Relaxed crystal structures

CuMo3S4 (P-1), relaxed in r2SCAN+rVV10:
{"group": "P-1", "cell": {"a": 6.428, "b": 6.535, "c": 6.519, "alpha": 97.14, "beta": 96.51, "gamma": 92.55}, "sites": [["Cu", "2i", 0.1585, 0.4072, 0.44], ["Mo", "2i", 0.2229, 0.044, 0.9068], ["Mo", "2i", 0.4071, 0.7215, 0.0352], ["Mo", "2i", 0.4561, 0.0997, 0.2809], ["S", "2i", 0.1389, 0.8836, 0.2174], ["S", "2i", 0.203, 0.6981, 0.6903], ["S", "2i", 0.2685, 0.3778, 0.1179], ["S", "2i", 0.3704, 0.2173, 0.6401]]}

TlCu2S2 (I4/mmm), relaxed in r2SCAN+rVV10:
{"group": "I4/mmm", "cell": {"a": 3.732, "c": 13.457}, "sites": [["Tl", "2a", 0, 0, 0], ["Cu", "4d", 0, 0.5, 0.25], ["S", "4e", 0, 0, 0.3536]]}

KCu2S2 (I4/mmm), relaxed in r2SCAN+rVV10:
{"group": "I4/mmm", "cell": {"a": 3.782, "c": 13.061}, "sites": [["K", "2a", 0, 0, 0], ["Cu", "4d", 0, 0.5, 0.25], ["S", "4e", 0, 0, 0.3541]]}

KCu2S2 (I4/mmm), relaxed in PBEsol:
{"group": "I4/mmm", "cell": {"a": 3.766, "c": 13.016}, "sites": [["K", "2a", 0, 0, 0], ["Cu", "4d", 0, 0.5, 0.25], ["S", "4e", 0, 0, 0.3538]]}

KCu4S4 (Cmmm), relaxed in r2SCAN+rVV10:
{"group": "Cmmm", "cell": {"a": 5.281, "b": 13.125, "c": 5.283}, "sites": [["K", "2a", 0, 0, 0], ["Cu", "8m", 0.25, 0.25, 0.2495], ["S", "4i", 0, 0.353, 0], ["S", "4j", 0, 0.1475, 0.5]]}

CuS (P4/nmm), relaxed in r2SCAN+rVV10:
{"group": "P4/nmm", "origin": 1, "cell": {"a": 3.746, "c": 4.851}, "sites": [["Cu", "2a", 0, 0, 0], ["S", "2c", 0, 0.5, 0.2696]]}

Cu2S (P-3m1), relaxed in r2SCAN+rVV10:
{"group": "P-3m1", "cell": {"a": 3.929, "c": 6.426}, "sites": [["Cu", "2c", 0, 0, 0.2845], ["Cu", "2d", "1/3", "2/3", 0.9191], ["S", "2d", "1/3", "2/3", 0.276]]}

Cu2S (P21/c), relaxed in r2SCAN+rVV10:
{"group": "P2_1/c", "cell": {"a": 6.421, "b": 4.117, "c": 6.574, "beta": 88.4}, "sites": [["Cu", "4e", 0.253, 1.0817, 0.0006], ["Cu", "4e", 0.9393, 0.0997, 0.334], ["S", "4e", 0.285, 0.936, 0.3384]]}

Cu2TiS2 (P-3m1), relaxed in r2SCAN+rVV10:
{"group": "P-3m1", "cell": {"a": 3.723, "c": 6.257}, "sites": [["Ti", "1a", 0, 0, 0], ["Cu", "2d", "1/3", "2/3", 0.6196], ["S", "2d", "1/3", "2/3", 0.2376]]}

Cu2MnS2 (P-3m1), relaxed in r2SCAN+rVV10:
{"group": "P-3m1", "cell": {"a": 3.757, "c": 6.194}, "sites": [["Mn", "1a", 0, 0, 0], ["Cu", "2d", "1/3", "2/3", 0.6144], ["S", "2d", "1/3", "2/3", 0.2335]]}

KCu3S3 (Fmmm), relaxed in r2SCAN+rVV10:
{"group": "Fmmm", "cell": {"a": 5.284, "b": 15.939, "c": 13.23}, "sites": [["K", "8h", 0, 0.3448, 0], ["Cu", "8f", 0.25, 0.25, 0.25], ["Cu", "16k", 0.25, 0.0836, 0.25], ["S", "8i", 0, 0, 0.3504], ["S", "16m", 0, 0.3327, 0.3533]]}

KCu3S3 (C2/m), relaxed in r2SCAN+rVV10:
{"group": "C2/m", "cell": {"a": 15.893, "b": 5.273, "c": 7.162, "beta": 111.72}, "sites": [["K", "4i", 0.3446, 0, 0.0003], ["Cu", "4h", 0, 0.2497, 0.5], ["Cu", "8j", 0.1664, 0.2497, 0.4975], ["S", "4i", 0.5494, 0, 0.2975], ["S", "4i", 0.8818, 0, 0.2955], ["S", "4i", 0.2165, 0, 0.2936]]}

K3Cu8S8 (C2/m), relaxed in r2SCAN+rVV10:
{"group": "C2/m", "cell": {"a": 10.666, "b": 10.651, "c": 7.045, "beta": 112.38}, "sites": [["K", "2b", 0, 0.5, 0], ["K", "4e", 0.25, 0.25, 0], ["Cu", "4h", 0, 0.1255, 0.5], ["Cu", "4h", 0, 0.3753, 0.5], ["Cu", "8j", 0.249, 0.125, 0.4942], ["S", "4i", 0.3237, 0, 0.2904], ["S", "4i", 0.8225, 0, 0.2966], ["S", "8j", 0.0732, 0.2513, 0.2932]]}
